Relaxed structures from a DFT study of antisite disorder in TaSi2 (P6222); long-range order parameter 0.50, where 1 is ordered and 0 random

They can include metastable forms, forms that only their symmetry keeps from distorting, and reference structures, such as a clean host or a free molecule. Many lattices were held, and may come from another functional. Learned potentials proposed many of the starting structures, and made any amorphous part.

A periodic cell (126 Si and 63 Ta atoms), relaxed in PBEsol with the lattice free:
189
Lattice="-12.0658 4.2585 0.0038 2.3386 4.0338 -13.5877 -7.1335 -12.4748 -6.9364" pbc="T T T"
Ta -8.308 -7.375 -19.597
Si -15.318 -3.62 -19.54
Ta -5.755 -8.478 -19.404
Si -8.499 -4.819 -19.262
Ta -10.791 -6.212 -19.248
Ta -13.049 -4.798 -18.948
Si -4.858 -6.791 -17.523
Si -7.481 -5.597 -17.166
Si -5.094 -3.546 -17.172
Si -12.186 -2.817 -17.16
Si -9.693 -1.28 -17.216
Ta -12.065 -0.026 -17.18
Si -9.578 -6.892 -17.104
Ta -9.676 -4.056 -17.058
Si -7.463 -2.705 -17.07
Si -16.898 -5.358 -17.038
Ta -2.934 -4.95 -16.973
Ta -14.64 -3.899 -17.018
Ta -7.18 -8.184 -16.748
Ta -9.408 1.271 -16.373
Ta -11.92 -5.639 -16.318
Ta -5.572 -5.4 -15.361
Ta -1.378 -2.289 -15.205
Si -3.702 -0.935 -15.131
Si -7.986 -3.916 -14.985
Si -13.008 -3.603 -15.017
Si -15.174 -2.333 -14.988
Ta -10.863 -2.12 -14.993
Ta -6.025 -2.129 -15.005
Si -8.428 -0.784 -15
Si -13.313 -0.637 -14.93
Si -6.144 0.488 -14.945
Ta -9.996 -8.093 -14.808
Si -4.201 1.859 -14.842
Si -8.26 5.098 -14.768
Si -9.932 -5.407 -14.696
Si -15.435 -4.946 -14.747
Si -3.713 -3.571 -14.706
Si -11.18 0.53 -14.738
Si -11.367 3.488 -14.726
Si -5.495 -7.865 -14.578
Ta -1.699 0.654 -14.599
Si -8.403 2.715 -14.6
Ta -10.799 6.038 -14.599
Si -12.825 -7.258 -14.511
Si -7.757 -6.647 -14.542
Si -6.142 3.544 -14.363
Si -13.295 -4.966 -13.101
Ta -8.677 -2.263 -12.934
Ta -13.426 -2.171 -12.873
Si -10.179 2.079 -12.913
Si -11.076 -3.635 -12.806
Si -15.821 -3.321 -12.656
Ta -3.453 -1.838 -12.671
Si -3.514 0.943 -12.704
Ta -12.741 1.278 -12.743
Si -6.34 -9.066 -12.557
Si -3.765 -5.033 -12.626
Si -8.474 -4.919 -12.584
Si -6.023 -2.958 -12.574
Si -11.087 -0.883 -12.623
Si -8.593 -7.831 -12.495
Ta -11.038 -6.343 -12.502
Si -8.578 0.326 -12.506
Si -16.293 -6.506 -12.441
Ta -6.155 -6.438 -12.38
Ta -6.024 -0.106 -12.402
Ta -8.4 6.247 -12.372
Si -1.244 -0.424 -12.202
Ta -1.125 2.209 -12.236
Si -6.336 2.528 -12.181
Si -3.422 3.543 -12.183
Si -8.454 3.648 -12.19
Si -6.033 5.03 -12.183
Si -13.456 -7.602 -12.004
Si -10.829 5.55 -11.921
Si -14.164 -4.156 -11.03
Si -11.587 -8.422 -10.601
Ta -16.708 -4.724 -10.558
Si -2.444 -3.238 -10.613
Si -11.892 -2.478 -10.624
Si -4.806 1.41 -10.642
Si -11.847 2.691 -10.56
Si -6.856 -10.546 -10.536
Ta -4.917 -4.068 -10.479
Ta -9.77 -3.96 -10.516
Ta -7.377 -2.222 -10.455
Si -4.938 -1.438 -10.517
Si -7.303 -7.564 -10.366
Si -7.317 -5.03 -10.397
Si -9.809 -6.618 -10.312
Si -12.14 -5.341 -10.297
Ta -9.688 -0.925 -10.323
Ta -12.132 0.143 -10.333
Si -7.424 0.501 -10.287
Si -9.56 -10.119 -10.217
Ta -14.44 -1.715 -10.218
Si -2.604 -0.802 -10.185
Si -14.682 -6.586 -10.117
Si -9.726 1.633 -10.136
Ta -4.941 3.917 -10.073
Si -4.893 -6.496 -9.95
Si -2.453 2.777 -10.039
Si -7.163 5.835 -10.034
Ta -0.546 0.753 -9.875
Ta -9.538 4.302 -9.906
Si -7.319 2.867 -9.714
Si -4.488 0.194 -8.672
Si -8.283 -8.991 -8.532
Si -13.114 -3.444 -8.411
Si -8.382 -3.462 -8.31
Si -10.932 -7.459 -8.175
Ta -8.371 -6.341 -8.222
Si -15.611 -4.94 -8.165
Si -3.667 -3.681 -8.195
Ta -1.257 -2.029 -8.231
Si -8.348 -0.873 -8.176
Si -6.012 -7.789 -8.12
Ta -10.725 -4.77 -8.061
Si -6.056 -4.831 -8.131
Ta -5.995 -2.088 -8.051
Si -13.47 -0.476 -8.11
Si -1.063 2.587 -8.077
Ta -6.103 -10.453 -8.027
Si -11.186 -9.862 -8.024
Si -15.439 -2.565 -8.021
Si -11.208 3.789 -7.96
Si -13.346 -8.729 -7.926
Si -15.631 -7.608 -7.918
Ta -13.23 -6.117 -7.948
Si -11.17 0.668 -7.919
Ta -10.903 -1.92 -7.83
Si -9.084 2.512 -7.834
Ta -10.689 6.305 -7.759
Si -2.165 0.413 -7.73
Si -5.33 2.78 -7.697
Si -8.252 5.025 -7.657
Si -6.582 0.492 -7.368
Si -3.63 -1.511 -7.202
Si -8.326 -9.98 -6.254
Si -13.056 -2.346 -6.147
Ta -3.355 -5.276 -6.018
Si -8.475 -4.874 -5.995
Si -6.141 -3.653 -5.984
Ta -8.57 -2.247 -5.982
Si -6.018 -9.047 -5.857
Si -8.529 -7.609 -5.829
Ta -6.22 -6.352 -5.821
Ta -10.832 -6.248 -5.761
Ta -15.646 -6.06 -5.8
Si -13.214 -4.791 -5.798
Si -15.93 -3.567 -5.802
Ta -10.901 2.207 -5.844
Si -3.815 3.185 -5.792
Si -13.182 -7.49 -5.735
Si -10.922 -3.459 -5.695
Ta -13.048 0.279 -5.701
Si -1.187 -0.975 -5.64
Si -3.786 0.741 -5.558
Ta -1.441 1.916 -5.641
Si -11.272 4.755 -5.631
Si -10.44 -0.383 -5.495
Si -8.488 3.307 -5.511
Ta -5.41 -1.224 -5.276
Si -7.889 0.086 -5.313
Si -3.212 -2.681 -5.172
Ta -6.183 1.997 -5.231
Si -4.433 -6.544 -3.939
Ta -9.52 -4.08 -3.677
Ta -4.862 -4.068 -3.736
Si -7.192 -2.654 -3.709
Si -13.907 -1.448 -3.652
Ta -9.295 1.479 -3.667
Si -7.199 -5.183 -3.65
Ta -2.508 -0.315 -3.493
Si -9.465 -1.354 -3.431
Si -11.985 2.794 -3.358
Ta -9.753 4.382 -3.341
Ta -11.805 0.087 -3.189
Si -4.744 1.191 -3.185
Si -7.31 3.108 -3.174
Si -2.266 -3.114 -3.093
Si -4.719 -1.539 -2.81
Ta -6.99 -0.128 -2.814
Si -1.2 0.534 -1.457
Si -10.975 3.579 -1.125
Si -3.249 -0.747 -0.961
Ta -8.281 2.129 -0.959
Si -5.823 0.768 -0.794

A periodic cell (126 Si and 63 Ta atoms), relaxed in PBEsol with the lattice free:
189
Lattice="-2.4376 4.1033 13.6613 11.8472 -4.4807 6.8885 6.8704 12.5195 -0.1461" pbc="T T T"
Si 3.383 4.815 0.941
Ta 5.385 6.503 0.932
Ta 7.949 10.334 1.02
Si 5.478 9.216 1.057
Si 1.145 0.488 1.248
Ta 3.462 1.987 1.158
Si 6.675 5.644 3.219
Si 9.233 9.54 3.151
Ta 4.475 4.171 3.257
Ta 6.674 8.378 3.254
Si 4.444 9.816 3.321
Si 6.818 11.118 3.301
Si -0.036 1.1 3.404
Si 6.866 2.729 3.408
Si 4.38 6.883 3.375
Si 8.962 6.988 3.38
Ta 11.586 8.246 3.425
Si 4.754 -1.417 3.526
Ta 2.35 -0.175 3.499
Ta 7.101 0 3.478
Si 4.688 1.369 3.46
Si 2.504 2.56 3.54
Si 2.136 5.281 3.566
Si 8.457 -2.754 5.25
Si 5.777 4.852 5.396
Si 12.36 6.715 5.437
Si 5.401 7.917 5.363
Si 3.099 8.959 5.433
Si 8.658 0.464 5.479
Si 8.078 3.615 5.526
Si 10.106 5.069 5.521
Si 10.102 7.72 5.518
Si 7.895 9.13 5.482
Si 12.945 9.233 5.488
Ta 5.513 10.482 5.484
Si 5.626 13.21 5.545
Ta 1.132 1.931 5.594
Ta 10.53 2.326 5.563
Ta 10.346 10.399 5.566
Si 7.916 11.73 5.626
Si 5.871 -0.752 5.727
Ta 15.588 7.104 5.687
Si 3.543 0.559 5.779
Si 6.229 1.691 5.78
Si 13.167 2.807 5.846
Ta 3.949 3.149 5.825
Si 1.36 4.668 5.83
Ta 3.375 6.257 5.822
Ta 7.831 6.415 5.751
Ta 12.923 0.318 6.563
Si 13.071 5.008 6.971
Si 5.597 6.592 7.241
Si 10.734 -1.599 7.264
Si 13.286 7.782 7.511
Ta 8.222 1.942 7.571
Si 10.957 4.055 7.61
Si 10.736 8.627 7.649
Ta 15.6 9.319 7.646
Si 8.184 -0.691 7.672
Si 5.65 11.77 7.652
Si 10.659 0.894 7.821
Si 7.665 4.588 7.821
Si 5.605 9.235 7.799
Si 8.805 10.26 7.817
Ta 12.821 10.362 7.841
Si 10.678 11.826 7.809
Si 7.959 13.148 7.785
Si 5.568 3.435 7.912
Si 9.559 6.209 7.872
Si 7.737 8.011 7.941
Ta 0.986 3.318 7.977
Si 17.386 7.318 7.986
Ta 5.548 14.358 8.005
Si 3.326 4.623 8.071
Si 3.383 7.856 8.143
Si 5.917 0.579 8.217
Ta 3.489 1.864 8.237
Ta 15.037 6.066 8.218
Ta 1.255 6.232 8.186
Si 14.926 3.298 8.276
Si 12.878 -1.489 8.398
Si 13.031 1.902 8.576
Si 6.064 6.077 9.446
Si 4.185 12.551 9.566
Ta 9.372 4.071 9.674
Ta 8.987 11.924 9.824
Si 9.516 1.394 9.938
Ta 6.829 2.371 9.971
Si 11.789 3.248 10.048
Si 14.045 9.562 10.037
Si 9.586 -1.779 10.07
Si 13.746 4.697 10.116
Ta 11.527 8.425 10.086
Ta 4.266 9.905 10.079
Si 6.551 11.015 10.145
Si 11.629 11.046 10.09
Si 6.899 13.609 10.133
Ta 8.436 6.886 10.223
Si 13.724 7.104 10.16
Ta 16.291 8.091 10.24
Ta 7.39 -0.258 10.253
Si 2.293 2.741 10.333
Si 11.049 5.965 10.282
Ta -0.12 3.865 10.445
Si 2.284 5.285 10.404
Si 9.056 9.358 10.442
Ta 4.658 4.141 10.47
Si -0.011 6.412 10.52
Si 4.161 7.241 10.485
Si 11.91 -0.904 10.573
Si 6.406 8.442 10.811
Ta 4.257 0.961 10.977
Si 7.261 4.66 11.133
Si 3.396 11.487 12.01
Ta 8.787 2.653 12.123
Si 7.932 11.584 12.068
Si 10.918 1.212 12.215
Si 9.974 4.962 12.158
Si 12.832 2.906 12.323
Si 14.923 7.482 12.304
Si 3.239 8.882 12.337
Si 12.627 8.827 12.359
Ta 15.178 10.247 12.356
Ta 10.422 10.472 12.448
Si 12.748 11.853 12.368
Ta 7.969 14.41 12.423
Ta 12.545 6.037 12.481
Si 0.985 7.486 12.486
Ta 9.954 7.687 12.518
Si 5.781 12.917 12.474
Si 3.679 14.257 12.487
Ta 5.642 10.299 12.65
Ta 6.024 2.059 12.742
Si 3.468 3.216 12.695
Si -1.249 3.352 12.686
Si 1.162 4.581 12.678
Ta 3.353 6.08 12.66
Si 7.598 6.514 12.749
Si 8.298 0.282 12.77
Si 10.719 -1.145 12.857
Si 5.591 4.664 12.869
Si 5.506 7.688 12.948
Si 10.007 12.957 12.982
Si 8.098 9.468 13.403
Ta 10.829 3.266 14.009
Ta 8.329 4.586 14.405
Ta 15.017 6.06 14.4
Si 10.71 5.964 14.52
Si 14.911 8.765 14.472
Ta 12.772 10.303 14.515
Ta 7.959 12.157 14.503
Si 13.074 4.41 14.574
Si 12.763 7.544 14.587
Ta 3.699 7.969 14.75
Si 5.36 11.82 14.729
Si 8.384 -1.018 14.844
Si 5.877 0.491 14.805
Si 1.147 3.215 14.91
Si 3.369 4.793 14.936
Si 10.555 11.679 14.944
Si 10.722 0.571 15.001
Ta 8.279 1.688 14.997
Ta 5.849 6.099 14.956
Ta 8.589 7.443 15.036
Si 10.698 8.877 15.014
Ta 3.58 2.026 15.063
Si 6.008 3.312 15.051
Ta 6.153 9.257 15.191
Si 8.461 10.051 15.931
Si 9.624 3.261 16.412
Si 13.601 6.042 16.447
Si 12.07 4.138 16.709
Si 7.344 5.276 16.858
Ta 13.958 12.224 16.85
Si 11.559 13.2 16.867
Si 13.938 9.498 17.031
Si 6.989 7.653 17.068
Ta 11.536 10.4 17.127
Si 16.198 10.748 17.064
Si 9.453 0.777 17.221
Si 7.052 2.565 17.178
Ta 9.996 5.664 17.155
Si 12.014 7.651 17.296
Ta 9.611 8.496 17.583
Si 8.576 3.765 18.65
Ta 12.849 5.615 18.789
Si 8.271 0.289 19.515
Ta 10.538 1.483 19.564
Ta 13.197 8.404 19.59

A periodic cell (126 Si and 63 Ta atoms), relaxed in PBEsol with the lattice free:
189
Lattice="-2.4405 4.0292 13.6081 11.8751 -4.466 6.884 6.9342 12.5168 -0.2027" pbc="T T T"
Si 3.454 4.845 0.947
Ta 5.463 6.51 0.9
Ta 8.023 10.343 0.946
Si 5.549 9.229 0.986
Ta 3.43 2.024 1.149
Si 1.083 0.527 1.243
Si 9.273 9.541 3.092
Si 6.692 5.604 3.216
Ta 6.74 8.329 3.187
Si 6.867 11.108 3.227
Ta 4.503 4.158 3.252
Si 4.416 6.874 3.338
Si 4.504 9.764 3.256
Ta 7.083 -0.083 3.449
Si -0.083 1.108 3.378
Si 4.668 1.372 3.439
Si 6.891 2.655 3.407
Si 9.068 7.019 3.372
Ta 11.652 8.297 3.419
Si 4.708 -1.448 3.509
Ta 2.323 -0.157 3.473
Si 2.48 2.592 3.506
Si 2.196 5.33 3.544
Si 8.574 -2.537 5.218
Si 5.461 7.895 5.309
Si 8.723 0.424 5.398
Si 5.804 4.807 5.406
Si 3.146 8.934 5.386
Si 7.909 9.121 5.428
Ta 5.56 10.456 5.415
Ta 10.602 2.303 5.527
Si 8.098 3.521 5.458
Si 10.113 5.016 5.479
Si 12.123 6.578 5.472
Si 10.091 7.768 5.508
Si 13.483 8.706 5.543
Ta 10.36 10.391 5.498
Si 7.966 11.724 5.539
Si 5.678 13.195 5.458
Ta 1.126 1.919 5.556
Ta 15.811 7.125 5.603
Si 5.86 -0.959 5.656
Ta 7.866 6.385 5.692
Si 3.568 0.519 5.767
Si 6.177 1.507 5.752
Si 13.243 2.842 5.754
Ta 3.96 3.104 5.796
Si 1.421 4.623 5.788
Ta 3.421 6.234 5.81
Ta 13.09 0.386 6.501
Si 13.167 5.022 6.943
Si 5.65 6.598 7.205
Si 10.632 -1.646 7.332
Ta 8.196 1.839 7.499
Ta 15.525 9.216 7.524
Ta 3.226 10.515 7.468
Si 5.739 11.767 7.544
Si 8.119 -0.77 7.632
Si 11.043 4.051 7.56
Si 10.7 8.682 7.625
Si 10.672 0.78 7.729
Si 7.705 4.498 7.748
Si 5.687 9.227 7.75
Si 8.788 10.27 7.732
Ta 12.862 10.257 7.731
Si 10.733 11.772 7.739
Si 8.014 13.126 7.703
Si 9.565 6.136 7.807
Si 13.086 7.586 7.783
Ta 1.003 3.286 7.949
Si 5.585 3.387 7.854
Si 17.477 7.354 7.909
Si 7.798 7.959 7.898
Ta 5.607 14.342 7.925
Si 3.351 4.588 8.042
Ta 1.269 6.197 8.113
Si 3.421 7.809 8.112
Si 5.906 0.496 8.192
Ta 3.497 1.824 8.217
Si 15.032 3.309 8.185
Ta 15.136 6.069 8.161
Si 12.837 -1.387 8.363
Si 13.128 1.931 8.519
Si 6.164 5.95 9.362
Si 4.293 12.459 9.45
Ta 9.426 3.999 9.606
Si 9.532 1.325 9.825
Ta 9.042 11.893 9.751
Ta 6.854 2.321 9.891
Si 9.574 -1.833 9.996
Si 11.864 3.224 10.023
Si 13.846 4.648 10.036
Ta 11.609 8.335 10.01
Si 14.095 9.524 9.973
Ta 4.336 9.805 10.013
Si 6.612 10.949 10.026
Si 11.687 10.977 10.004
Si 6.945 13.561 10.047
Ta 7.393 -0.298 10.235
Si 11.123 5.881 10.204
Ta 8.511 6.82 10.178
Si 13.839 7.056 10.163
Ta 16.349 8.062 10.174
Si 2.297 2.7 10.301
Si 2.29 5.239 10.331
Si 9.152 9.307 10.329
Ta -0.131 3.821 10.404
Ta 4.677 4.11 10.42
Si 4.26 7.134 10.439
Si -0.001 6.358 10.47
Si 11.912 -0.85 10.566
Si 6.465 8.334 10.775
Ta 4.251 0.914 10.971
Si 7.321 4.57 11.128
Si 3.47 11.441 11.909
Ta 8.874 2.593 12.033
Si 7.99 11.511 11.982
Si 10.034 4.925 12.09
Si 10.992 1.173 12.217
Si 12.904 2.891 12.287
Si 15.015 7.477 12.272
Si 3.301 8.812 12.275
Si 12.681 8.801 12.313
Ta 15.243 10.215 12.29
Si 12.815 11.829 12.291
Si 5.867 12.855 12.343
Si 3.784 14.125 12.338
Ta 8.028 14.374 12.324
Ta 12.608 6.034 12.42
Si 1.015 7.437 12.413
Ta 10.487 10.428 12.366
Ta 10.01 7.656 12.452
Ta 5.711 10.242 12.541
Ta 6.077 2.05 12.636
Si 3.466 3.204 12.626
Si -1.256 3.328 12.642
Si 1.15 4.547 12.623
Ta 3.349 6.031 12.602
Si 8.309 0.247 12.712
Si 7.643 6.472 12.692
Si 10.739 -1.171 12.829
Si 5.589 4.651 12.812
Si 5.539 7.637 12.909
Si 10.018 12.878 12.887
Si 8.156 9.435 13.331
Ta 10.891 3.27 13.98
Ta 8.393 4.555 14.349
Si 10.779 5.962 14.429
Si 14.973 8.765 14.43
Ta 8.015 12.131 14.423
Si 13.157 4.394 14.504
Ta 12.826 10.313 14.469
Si 12.836 7.539 14.552
Si 5.402 11.787 14.58
Si 5.88 0.507 14.744
Ta 3.733 7.893 14.71
Si 8.406 -1.02 14.809
Si 1.129 3.187 14.846
Si 10.757 0.528 14.946
Ta 8.328 1.675 14.899
Si 6.019 3.309 14.934
Si 3.364 4.759 14.881
Ta 5.909 6.059 14.903
Si 10.636 11.705 14.896
Ta 3.57 2.003 14.973
Ta 8.665 7.426 14.955
Si 10.783 8.874 15.012
Ta 6.19 9.266 15.12
Si 8.531 10.033 15.845
Si 9.686 3.217 16.362
Si 13.697 5.962 16.392
Si 12.166 4.076 16.643
Ta 14.047 12.268 16.717
Si 7.495 5.278 16.764
Si 11.639 13.391 16.783
Si 13.922 9.546 16.924
Si 7.15 2.629 17.021
Ta 10.119 5.621 17.019
Si 7.052 7.634 16.975
Si 16.256 10.722 16.977
Si 9.489 0.758 17.152
Si 12.094 7.624 17.161
Ta 11.523 10.536 17.158
Ta 9.679 8.455 17.499
Si 8.704 3.694 18.612
Ta 12.955 5.596 18.725
Si 8.294 0.313 19.428
Ta 13.275 8.383 19.432
Ta 10.531 1.511 19.521

A periodic cell (126 Si and 63 Ta atoms), relaxed in PBEsol with the lattice free:
189
Lattice="-4.989 -0.2127 13.5092 11.9853 -4.2841 6.6455 7.2241 12.4816 -0.2956" pbc="T T T"
Si 3.507 4.901 0.787
Si 5.772 8.657 0.785
Si 0.716 0.388 1.053
Si 8.015 9.869 1.224
Si 5.733 5.862 1.339
Si 3.719 2.355 1.396
Si 2.339 0.582 2.805
Si 2.347 5.67 3.101
Si 4.746 1.173 3.206
Si 7.094 2.786 3.181
Ta 4.768 4.219 3.158
Si 7.232 5.504 3.237
Ta 11.676 8.287 3.215
Si 9.388 9.702 3.223
Si 4.43 -1.321 3.303
Si 2.258 2.986 3.295
Si 4.556 7.129 3.324
Ta 6.842 8.486 3.372
Si 7.009 11.187 3.431
Si -0.074 1.647 3.508
Si 4.622 9.884 3.543
Ta 9.407 6.764 3.753
Si 1.772 -0.499 4.889
Si 13.073 3.385 5.073
Si 10.731 4.837 5.202
Si 3.417 5.642 5.247
Ta 10.675 2.072 5.349
Si 8.586 8.788 5.321
Si 8.235 0.678 5.389
Ta 5.904 2.006 5.391
Si 3.548 3.205 5.386
Si 8.276 3.299 5.39
Si 1.106 4.587 5.427
Si 13.092 8.733 5.418
Ta 10.877 10.309 5.417
Si 6.233 -0.854 5.459
Si 5.939 4.697 5.494
Ta 13.024 6.104 5.456
Si 6.443 10.026 5.545
Si 8.36 -3.065 5.611
Si 10.314 -0.702 5.589
Si 3.919 0.414 5.616
Si 15.592 6.896 5.566
Si 5.608 7.616 5.589
Si 10.893 7.568 5.619
Si 3.215 8.26 5.609
Si 8.024 5.861 5.688
Ta -0.46 0.212 5.947
Si 1.474 2.027 6.006
Si 13.813 4.53 7.191
Ta 1.705 6.384 7.228
Ta 8.132 -1.148 7.317
Ta 13.232 2.007 7.449
Ta 8.283 10.433 7.408
Si 13.438 -0.663 7.546
Si 15.697 3.111 7.526
Si 11.219 -1.509 7.633
Si 10.738 0.983 7.621
Si 8.649 4.611 7.613
Si 3.751 4.717 7.576
Si 8.149 7.861 7.588
Ta 14.429 8.319 7.601
Si 10.496 8.846 7.641
Si 5.483 -2.208 7.705
Si 3.33 -0.633 7.728
Si 5.993 0.655 7.712
Ta 8.345 1.996 7.722
Si 6.097 3.396 7.677
Ta 11.336 4.274 7.738
Ta 6.193 6.168 7.698
Ta 3.521 10.034 7.685
Si 9.679 -3.2 7.822
Ta 3.607 2.03 7.753
Si 12.096 6.782 7.78
Ta 17.753 6.89 7.82
Si 5.974 9.062 7.842
Si 5.69 11.67 7.759
Si 3.946 7.462 7.85
Ta 0.865 3.852 8.042
Si 1.008 1.087 8.129
Ta -1.513 1.975 8.2
Si 15.335 6.043 8.254
Ta 9.714 6.699 9.154
Si 7.567 0.088 9.616
Si 2.514 5.279 9.555
Si 0.205 6.256 9.649
Ta 12.145 8.576 9.638
Ta 11.999 -0.031 9.678
Si 11.954 2.665 9.722
Ta 14.253 4.168 9.724
Si 7.179 11.091 9.683
Si 4.617 -1.291 9.791
Si 9.683 1.265 9.844
Si 9.516 9.419 9.813
Si 7.343 -2.473 9.882
Si 9.706 -1.388 9.932
Si 7.197 2.792 9.934
Ta 4.885 4.026 9.922
Si 7.251 5.308 9.937
Ta 2.31 7.993 9.852
Ta 2.301 -0.158 9.965
Ta 9.621 3.976 9.963
Si 4.883 6.769 9.996
Si 4.619 9.405 10.015
Si 4.557 1.384 10.112
Si 14.447 7.405 10.066
Ta 7.142 8.214 10.115
Si -0.598 3.785 10.209
Si 11.829 5.6 10.207
Ta 9.607 -3.996 10.263
Si -0.196 1.033 10.286
Ta -2.536 -0.322 10.422
Ta 1.937 2.815 10.459
Si 8.614 6.212 11.596
Ta 6.248 -0.855 11.688
Si 6.256 10.311 11.669
Si 12.802 3.527 11.827
Ta 3.457 5.801 11.931
Ta 10.799 7.534 11.94
Ta 10.876 1.806 12.04
Si 8.499 3.081 12.009
Ta 3.649 -2.064 12.064
Si 8.613 0.393 12.141
Ta 13.546 6.11 12.059
Si 1.13 7.126 12.059
Si 3.312 11.251 12.144
Si 1.232 -0.913 12.233
Si 3.715 0.518 12.229
Si 3.77 3.136 12.219
Si 5.977 4.608 12.234
Si 16.221 7.21 12.15
Si 3.42 8.524 12.202
Si 13.169 8.849 12.152
Si 8.616 9.147 12.195
Ta 8.514 -2.515 12.295
Ta 10.945 -1.207 12.297
Ta 6.173 1.929 12.304
Si -1.846 3.155 12.328
Si 0.99 4.581 12.288
Si 5.682 7.497 12.296
Si 0.284 2.088 12.408
Ta 10.638 4.812 12.699
Si -1.85 0.561 12.933
Si 8.198 5.019 13.917
Si 5.548 10.911 13.917
Si 1.196 0.57 14.108
Si 3.468 4.497 14.245
Ta 7.902 7.666 14.214
Si 3.609 -0.761 14.339
Si 10.378 0.403 14.297
Si 13.029 4.632 14.268
Ta 12.605 7.203 14.324
Ta 10.37 9.16 14.329
Ta 8.104 -0.782 14.419
Si 5.748 0.395 14.435
Ta 8.629 2.444 14.441
Si 11.174 2.924 14.38
Ta 5.678 5.934 14.44
Ta 3.507 1.884 14.531
Si 1.148 3.162 14.458
Si 5.957 3.307 14.482
Ta 2.895 6.976 14.478
Si 7.892 10.336 14.51
Ta 7.916 -4.018 14.573
Ta 5.783 -2.21 14.566
Si 10.193 6.559 14.581
Si 5.255 8.497 14.578
Ta 2.012 -0.227 16.442
Ta 7.391 4.76 16.418
Si 11.818 5.104 16.359
Si 8.949 0.84 16.495
Si 6.853 2.193 16.548
Si 9.915 3.432 16.531
Si 14.205 6.601 16.452
Si 8.709 -2.096 16.631
Ta 4.527 3.715 16.626
Si 4.218 -1.876 16.713
Si 4.431 0.942 16.743
Si 9.057 6.893 16.748
Ta 11.553 7.743 16.814
Ta 9.01 9.566 16.779
Si 6.568 -3.334 16.867
Ta 6.602 -0.472 16.915
Ta 10.544 1.521 18.443
Ta 12.981 5.619 18.6
Si 8.034 0.328 18.852
Si 10.834 4.125 18.893
Si 13.042 8.226 18.97
Ta 7.846 -2.441 19.054
